Relaxed surfaces of Fe5Co3 (Im-3m)

Miller indices refer to the conventional cell with roughly a = 5.7 Å. A slab's termination, or an adsorbate's site, needn't be the most stable one. Unless it was free, the lattice is the bulk crystal's, which may come from another functional.

A (110) slab (9 Co and 15 Fe atoms, net moment 58.3 μB), relaxed in r2SCAN with the first 8 atoms held:
24
Lattice="4.9123 0 0 -1.6374 4.6314 0 0 0 24.1673" pbc="T T F"
Co 0 0 11.081
Fe 2.456 0 11.081
Fe -0.819 2.316 11.081
Fe 1.637 2.316 11.081
Fe 0.819 1.158 13.086
Co 3.275 1.158 13.086
Co 0 3.474 13.086
Fe 2.456 3.474 13.086
Fe 0 0 6.99
Fe 2.456 0 7.101
Fe -0.819 2.316 7.101
Co 1.637 2.316 7.15
Fe 0.817 1.156 9.067
Co 3.284 1.151 9.073
Co -0.009 3.48 9.073
Fe 2.458 3.476 9.067
Fe 0 0 15.097
Fe 2.456 0 15.103
Fe -0.819 2.316 15.103
Co 1.637 2.316 15.091
Co 3.273 1.159 17.03
Co 0.001 3.473 17.03
Fe 0.821 1.161 17.087
Fe 2.454 3.47 17.087

A (211) slab (15 Co and 25 Fe atoms, net moment 98.3 μB), relaxed in r2SCAN with the first 16 atoms held:
40
Lattice="4.9123 0 0 0 8.0218 0 0 0 24.5606" pbc="T T F"
Co 0 0 10.544
Fe 2.456 0 10.544
Fe 0 4.011 10.544
Fe 2.456 4.011 10.544
Fe 0.819 2.005 11.701
Co 3.275 2.005 11.701
Fe 0.819 6.016 11.701
Co 3.275 6.016 11.701
Fe 1.637 0 12.859
Fe 4.094 0 12.859
Co 1.637 4.011 12.859
Fe 4.094 4.011 12.859
Co 0 2.005 14.017
Fe 2.456 2.005 14.017
Co 0 6.016 14.017
Fe 2.456 6.016 14.017
Fe 2.365 2.045 7.139
Fe 2.365 5.977 7.139
Co 4.851 1.997 7.208
Co 4.851 6.025 7.208
Fe 0.858 0 8.181
Fe 3.294 0 8.156
Fe 0.814 4.011 8.192
Co 3.272 4.011 8.217
Co 1.643 2.004 9.389
Fe 4.096 1.997 9.387
Co 1.643 6.018 9.389
Fe 4.096 6.025 9.387
Fe 0.816 0 15.177
Co 3.284 0 15.164
Fe 0.819 4.011 15.171
Fe 3.274 4.011 15.179
Co 1.634 1.999 16.347
Co 1.634 6.023 16.347
Fe 4.086 2.011 16.376
Fe 4.086 6.01 16.376
Fe 2.568 0 17.37
Co 0.066 4.011 17.355
Fe 2.532 4.011 17.407
Fe 0.088 0 17.468

A (100) slab (12 Co and 20 Fe atoms, net moment 79.7 μB), relaxed in r2SCAN with the first 16 atoms held:
32
Lattice="5.6723 0 0 0 5.6723 0 0 0 24.0665" pbc="T T F"
Co 0 0 9.906
Co 2.836 0 9.906
Co 0 2.836 9.906
Fe 2.836 2.836 9.906
Fe 1.418 1.418 11.324
Fe 4.254 1.418 11.324
Fe 1.418 4.254 11.324
Fe 4.254 4.254 11.324
Fe 0 0 12.742
Co 2.836 0 12.742
Co 0 2.836 12.742
Co 2.836 2.836 12.742
Fe 1.418 1.418 14.16
Fe 4.254 1.418 14.16
Fe 1.418 4.254 14.16
Fe 4.254 4.254 14.16
Fe 0 0 6.929
Co 2.836 2.836 7.149
Co 2.836 0 7.17
Co 0 2.836 7.17
Fe 1.419 1.419 8.445
Fe 4.253 1.419 8.445
Fe 1.419 4.253 8.445
Fe 4.253 4.253 8.445
Co 0 0 15.615
Co 2.836 0 15.622
Co 0 2.836 15.622
Fe 2.836 2.836 15.629
Fe 1.421 1.421 16.96
Fe 4.251 1.421 16.96
Fe 1.421 4.251 16.96
Fe 4.251 4.251 16.96

A (310) slab (18 Co and 30 Fe atoms, net moment 119.3 μB), relaxed in r2SCAN with the first 16 atoms held:
48
Lattice="5.6723 0 0 -2.8361 8.9687 0 0 0 24.0055" pbc="T T F"
Fe 1.418 0 10.657
Fe 4.254 0 10.657
Co 0 4.484 10.657
Co 2.836 4.484 10.657
Fe 1.418 2.691 11.554
Fe 4.254 2.691 11.554
Co 0 7.175 11.554
Fe 2.836 7.175 11.554
Co 0 0.897 12.451
Co 2.836 0.897 12.451
Fe -1.418 5.381 12.451
Fe 1.418 5.381 12.451
Fe 0 3.587 13.348
Co 2.836 3.587 13.348
Fe -1.418 8.072 13.348
Fe 1.418 8.072 13.348
Co 0 2.718 7.19
Co 2.836 2.767 7.167
Fe -1.43 7.211 7.157
Fe 1.43 7.211 7.157
Fe 0 5.328 7.825
Fe 1.426 0.944 7.934
Fe 4.246 0.944 7.934
Co 2.836 5.447 8.001
Co 0 8.076 8.843
Fe 1.43 3.592 8.851
Fe 4.242 3.592 8.851
Co 2.836 8.104 8.851
Co 0 1.787 9.765
Fe 2.836 1.777 9.759
Fe -1.415 6.272 9.754
Fe 1.415 6.272 9.754
Co 0 6.291 14.246
Fe 1.417 1.797 14.253
Fe 4.255 1.797 14.253
Co 2.836 6.276 14.259
Fe 1.418 4.472 15.149
Fe 4.254 4.472 15.149
Fe 0 8.944 15.176
Co 2.836 8.946 15.169
Co 0 2.684 16.018
Co 2.836 2.675 16.008
Fe -1.443 7.128 16.071
Fe 1.443 7.128 16.071
Fe 1.418 0.922 16.847
Fe 4.254 0.922 16.847
Co 0 5.379 16.819
Fe 2.836 5.178 16.957
